Relaxed structures from a DFT study of CH3CH2C(O)CHCHCHCH adsorbed on Co(0001)

They can include metastable forms and reference structures, such as a clean host or a free molecule. Learned potentials proposed many of the starting structures, and made any amorphous part.

A slab (C7Co64H9O, net moment 102.1 μB), relaxed in rev-vdW-DF2 with the first 32 atoms held:
81
Lattice="9.913 0 0 -4.9565 8.5849 0 0 0 25" pbc="T T F"
Co 0 1.431 6
Co 2.478 1.431 6
Co 4.957 1.431 6
Co 7.435 1.431 6
Co -1.239 3.577 6
Co 1.239 3.577 6
Co 3.717 3.577 6
Co 6.196 3.577 6
Co -2.478 5.723 6
Co 0 5.723 6
Co 2.478 5.723 6
Co 4.957 5.723 6
Co -3.717 7.87 6
Co -1.239 7.87 6
Co 1.239 7.87 6
Co 3.717 7.87 6
Co 1.239 0.715 8.001
Co 3.717 0.715 8.001
Co 6.196 0.715 8.001
Co 8.674 0.715 8.001
Co 0 2.862 8.001
Co 2.478 2.862 8.001
Co 4.957 2.862 8.001
Co 7.435 2.862 8.001
Co -1.239 5.008 8.001
Co 1.239 5.008 8.001
Co 3.717 5.008 8.001
Co 6.196 5.008 8.001
Co -2.478 7.154 8.001
Co 0 7.154 8.001
Co 2.478 7.154 8.001
Co 4.957 7.154 8.001
Co 0.012 1.426 10.03
Co 2.486 1.438 10.037
Co 7.443 1.428 10.027
Co -1.242 3.583 10.021
Co 1.237 3.582 10.045
Co 6.186 3.57 10.029
Co -2.466 5.725 10.026
Co 0.018 5.723 10.04
Co 4.957 5.717 10.017
Co -3.706 7.875 10.032
Co -1.23 7.88 10.031
Co 1.243 7.866 10.029
Co 3.726 7.864 10.021
Co 4.957 1.443 10.06
Co 3.712 3.561 10.059
Co 2.489 5.705 10.059
Co -0.073 2.846 11.944
Co 4.966 7.16 11.945
Co 1.225 0.69 12.008
Co 3.759 0.692 12.044
Co 6.223 0.702 11.965
Co 8.673 0.701 11.962
Co 7.443 2.85 11.953
Co -1.229 5.009 11.966
Co 3.781 5.023 12.017
Co 6.229 5.016 11.951
Co -2.458 7.133 11.954
Co 0.013 7.154 11.964
Co 2.486 7.162 11.953
Co 2.38 2.876 12.08
Co 5.01 2.869 12.057
Co 1.231 5.003 12.06
C 2.497 1.426 13.351
O 2.111 4.139 13.651
H 1.631 0.904 13.873
C 4.516 3.94 13.94
C 4.711 2.499 14.044
C 3.296 4.735 13.965
C 3.734 1.42 14.053
H 5.378 4.496 14.326
H 4.948 7.021 14.412
H 2.403 6.598 14.48
H 5.647 2.241 14.556
H 3.917 0.629 14.795
C 3.143 5.903 14.922
C 4.409 6.656 15.307
H 2.659 5.492 15.831
H 5.104 6.034 15.89
H 4.155 7.537 15.914

A slab (C7Co64H9O, net moment 102.7 μB), relaxed in rev-vdW-DF2 with the first 32 atoms held:
81
Lattice="9.913 0 0 -4.9565 8.5849 0 0 0 25" pbc="T T F"
Co 0 1.431 6
Co 2.478 1.431 6
Co 4.957 1.431 6
Co 7.435 1.431 6
Co -1.239 3.577 6
Co 1.239 3.577 6
Co 3.717 3.577 6
Co 6.196 3.577 6
Co -2.478 5.723 6
Co 0 5.723 6
Co 2.478 5.723 6
Co 4.957 5.723 6
Co -3.717 7.87 6
Co -1.239 7.87 6
Co 1.239 7.87 6
Co 3.717 7.87 6
Co 1.239 0.715 8.001
Co 3.717 0.715 8.001
Co 6.196 0.715 8.001
Co 8.674 0.715 8.001
Co 0 2.862 8.001
Co 2.478 2.862 8.001
Co 4.957 2.862 8.001
Co 7.435 2.862 8.001
Co -1.239 5.008 8.001
Co 1.239 5.008 8.001
Co 3.717 5.008 8.001
Co 6.196 5.008 8.001
Co -2.478 7.154 8.001
Co 0 7.154 8.001
Co 2.478 7.154 8.001
Co 4.957 7.154 8.001
Co 0.004 1.425 10.035
Co 2.48 1.442 10.041
Co 4.963 1.44 10.031
Co 7.44 1.427 10.041
Co -1.234 3.569 10.01
Co 1.248 3.568 10.041
Co 3.72 3.579 10.04
Co 6.196 3.571 10.034
Co -2.472 5.719 10.048
Co 0.002 5.725 10.04
Co 2.488 5.722 10.03
Co 4.954 5.715 10.033
Co -3.707 7.864 10.03
Co -1.242 7.86 10.042
Co 1.235 7.863 10.04
Co 3.721 7.87 10.037
Co 3.725 0.712 11.942
Co 1.241 5.003 11.949
Co 1.244 0.721 11.967
Co 6.206 0.705 11.96
Co 8.681 0.721 11.981
Co 2.469 2.841 12.03
Co 4.989 2.825 12.029
Co 0.009 2.859 11.967
Co 7.462 2.877 11.974
Co -1.172 4.993 12.01
Co 3.703 5.046 11.998
Co 6.214 5.016 11.982
Co -2.487 7.183 12.043
Co 0 7.154 12.027
Co 2.48 7.158 11.966
Co 4.947 7.16 11.959
C -1.325 6.263 13.445
O 3.854 3.805 13.577
C 6.23 4.19 13.898
C 6.16 5.637 13.943
C 5.054 3.321 13.988
H -0.473 6.782 13.969
C -2.589 6.512 14.058
H 7.167 3.723 14.242
H 5.218 6.062 14.318
H 4.226 1.494 14.714
H -2.676 7.327 14.791
H 5.965 1.685 15.02
C 5.001 2.219 15.016
C 4.685 2.784 16.41
H 3.718 3.307 16.404
H 5.46 3.495 16.732
H 4.635 1.975 17.151

A slab (C7Co64H9O, net moment 102.7 μB), relaxed in rev-vdW-DF2 with the first 32 atoms held:
81
Lattice="9.913 0 0 -4.9565 8.5849 0 0 0 25" pbc="T T F"
Co 0 1.431 6
Co 2.478 1.431 6
Co 4.957 1.431 6
Co 7.435 1.431 6
Co -1.239 3.577 6
Co 1.239 3.577 6
Co 3.717 3.577 6
Co 6.196 3.577 6
Co -2.478 5.723 6
Co 0 5.723 6
Co 2.478 5.723 6
Co 4.957 5.723 6
Co -3.717 7.87 6
Co -1.239 7.87 6
Co 1.239 7.87 6
Co 3.717 7.87 6
Co 1.239 0.715 8.001
Co 3.717 0.715 8.001
Co 6.196 0.715 8.001
Co 8.674 0.715 8.001
Co 0 2.862 8.001
Co 2.478 2.862 8.001
Co 4.957 2.862 8.001
Co 7.435 2.862 8.001
Co -1.239 5.008 8.001
Co 1.239 5.008 8.001
Co 3.717 5.008 8.001
Co 6.196 5.008 8.001
Co -2.478 7.154 8.001
Co 0 7.154 8.001
Co 2.478 7.154 8.001
Co 4.957 7.154 8.001
Co -0.005 1.423 10.044
Co 2.477 1.432 10.038
Co 4.96 1.429 10.03
Co -1.238 3.571 10.013
Co 1.238 3.576 10.037
Co 3.716 3.571 10.028
Co 6.195 3.585 10.037
Co -2.471 5.723 10.039
Co -0.008 5.72 10.023
Co 2.479 5.731 10.041
Co 4.963 5.716 10.036
Co -3.705 7.869 10.028
Co -1.242 7.864 10.04
Co 3.711 7.872 10.046
Co 7.432 1.422 10.05
Co 1.238 7.869 10.055
Co 7.443 2.871 11.942
Co 4.963 7.155 11.94
Co 1.238 0.721 11.971
Co 3.717 0.731 11.968
Co 8.702 0.723 12.024
Co 6.181 0.764 12.011
Co -0.006 2.865 11.969
Co 2.482 2.862 11.97
Co 4.958 2.871 11.961
Co -1.234 4.958 12.006
Co 1.218 4.999 11.968
Co 3.727 4.997 11.958
Co 6.189 5.018 12.026
Co -0.008 7.145 11.984
Co 2.502 7.107 12.047
Co -2.503 7.188 12.045
C -2.287 5.719 13.424
O 2.189 8.575 13.593
H 6.763 5.214 13.947
C 0.66 6.728 13.925
C -0.55 7.522 13.938
C -1.895 6.953 14.033
C 2 7.307 14.024
H 0.574 5.687 14.265
H -0.451 8.555 14.301
H 3.222 4.757 14.466
H 3.996 7.186 14.733
H -2.566 7.428 14.763
C 2.999 6.845 15.061
C 3.016 5.353 15.374
H 2.061 5.004 15.793
H 2.767 7.415 15.984
H 3.805 5.128 16.106

A slab (C7Co64H9O, net moment 102 μB), relaxed in rev-vdW-DF2 with the first 32 atoms held:
81
Lattice="9.913 0 0 -4.9565 8.5849 0 0 0 25" pbc="T T F"
Co 0 1.431 6
Co 2.478 1.431 6
Co 4.957 1.431 6
Co 7.435 1.431 6
Co -1.239 3.577 6
Co 1.239 3.577 6
Co 3.717 3.577 6
Co 6.196 3.577 6
Co -2.478 5.723 6
Co 0 5.723 6
Co 2.478 5.723 6
Co 4.957 5.723 6
Co -3.717 7.87 6
Co -1.239 7.87 6
Co 1.239 7.87 6
Co 3.717 7.87 6
Co 1.239 0.715 8.001
Co 3.717 0.715 8.001
Co 6.196 0.715 8.001
Co 8.674 0.715 8.001
Co 0 2.862 8.001
Co 2.478 2.862 8.001
Co 4.957 2.862 8.001
Co 7.435 2.862 8.001
Co -1.239 5.008 8.001
Co 1.239 5.008 8.001
Co 3.717 5.008 8.001
Co 6.196 5.008 8.001
Co -2.478 7.154 8.001
Co 0 7.154 8.001
Co 2.478 7.154 8.001
Co 4.957 7.154 8.001
Co -0.005 1.429 10.05
Co 2.475 1.421 10.036
Co 4.953 1.421 10.028
Co 7.449 1.416 10.04
Co -1.244 3.576 10.02
Co 1.25 3.569 10.03
Co 3.718 3.565 10.032
Co 6.201 3.568 10.027
Co -2.476 5.735 10.027
Co 0.007 5.716 10.022
Co 2.488 5.721 10.023
Co 4.964 5.728 10.019
Co 1.245 7.867 10.025
Co -3.709 7.882 10.061
Co -1.248 7.866 10.054
Co 3.737 7.868 10.065
Co -0.022 2.93 11.945
Co -1.223 5.002 11.949
Co 3.718 4.994 11.946
Co 3.766 0.696 12.038
Co 6.202 0.711 11.951
Co 2.495 2.89 12.01
Co 4.986 2.861 11.956
Co 7.442 2.852 11.967
Co 1.251 5.012 11.959
Co 6.206 4.978 11.954
Co -2.458 7.104 12.044
Co 0.017 7.136 11.954
Co 2.473 7.14 11.961
Co 4.966 7.088 12.028
Co 8.685 0.721 12.069
Co 1.183 0.793 12.086
C 2.504 1.421 13.351
O -0.027 0.385 13.678
H 2.518 2.432 13.873
C -3.573 6.99 13.891
C -2.232 7.555 14.022
C 5.033 7.648 13.98
C 3.145 0.362 14.051
H 2.127 7.23 14.158
H 6.293 5.967 14.29
H -1.539 6.878 14.536
H 3.912 0.609 14.8
H 7.581 0.149 14.984
C 2.676 7.637 15.036
H 4.138 6.036 15.059
C 4.111 7.138 15.073
H 2.126 7.3 15.928
H 4.574 7.453 16.03

A slab (C7Co64H9O, net moment 102 μB), relaxed in rev-vdW-DF2 with the first 32 atoms held:
81
Lattice="9.913 0 0 -4.9565 8.5849 0 0 0 25" pbc="T T F"
Co 0 1.431 6
Co 2.478 1.431 6
Co 4.957 1.431 6
Co 7.435 1.431 6
Co -1.239 3.577 6
Co 1.239 3.577 6
Co 3.717 3.577 6
Co 6.196 3.577 6
Co -2.478 5.723 6
Co 0 5.723 6
Co 2.478 5.723 6
Co 4.957 5.723 6
Co -3.717 7.87 6
Co -1.239 7.87 6
Co 1.239 7.87 6
Co 3.717 7.87 6
Co 1.239 0.715 8.001
Co 3.717 0.715 8.001
Co 6.196 0.715 8.001
Co 8.674 0.715 8.001
Co 0 2.862 8.001
Co 2.478 2.862 8.001
Co 4.957 2.862 8.001
Co 7.435 2.862 8.001
Co -1.239 5.008 8.001
Co 1.239 5.008 8.001
Co 3.717 5.008 8.001
Co 6.196 5.008 8.001
Co -2.478 7.154 8.001
Co 0 7.154 8.001
Co 2.478 7.154 8.001
Co 4.957 7.154 8.001
Co 0.007 1.423 10.022
Co 2.489 1.427 10.023
Co 4.964 1.434 10.019
Co 7.438 1.442 10.027
Co 1.245 3.574 10.025
Co -2.481 5.713 10.037
Co -0.003 5.713 10.029
Co 2.493 5.707 10.041
Co 4.952 5.72 10.05
Co -3.706 7.861 10.03
Co -1.238 7.857 10.032
Co 1.245 7.86 10.027
Co 3.713 7.868 10.02
Co -1.248 3.573 10.054
Co 3.737 3.575 10.065
Co 6.205 3.589 10.061
Co 3.719 0.701 11.946
Co 8.69 0.709 11.949
Co 4.935 7.221 11.945
Co 1.252 0.718 11.958
Co 6.207 0.685 11.954
Co 0.018 2.843 11.954
Co 2.474 2.846 11.961
Co 4.967 2.794 12.027
Co 7.456 2.811 12.043
Co -1.189 4.988 12.038
Co 1.247 5.002 11.951
Co 2.486 7.144 11.967
Co -2.461 7.182 12.01
Co 0.031 7.153 11.956
Co 3.73 5.012 12.069
Co 6.14 5.085 12.086
C -2.451 5.713 13.351
O 4.93 4.673 13.679
C 6.344 2.696 13.889
H -2.438 6.724 13.873
C 7.685 3.263 14.021
C 5.037 3.352 13.979
C -1.81 4.655 14.052
H 2.132 2.937 14.155
H 6.299 1.672 14.288
H 8.379 2.586 14.534
H -1.043 4.902 14.8
C 2.68 3.336 15.037
H 2.63 4.433 14.994
H 4.144 1.735 15.052
C 4.115 2.837 15.071
H 2.13 2.991 15.926
H 4.58 3.147 16.029
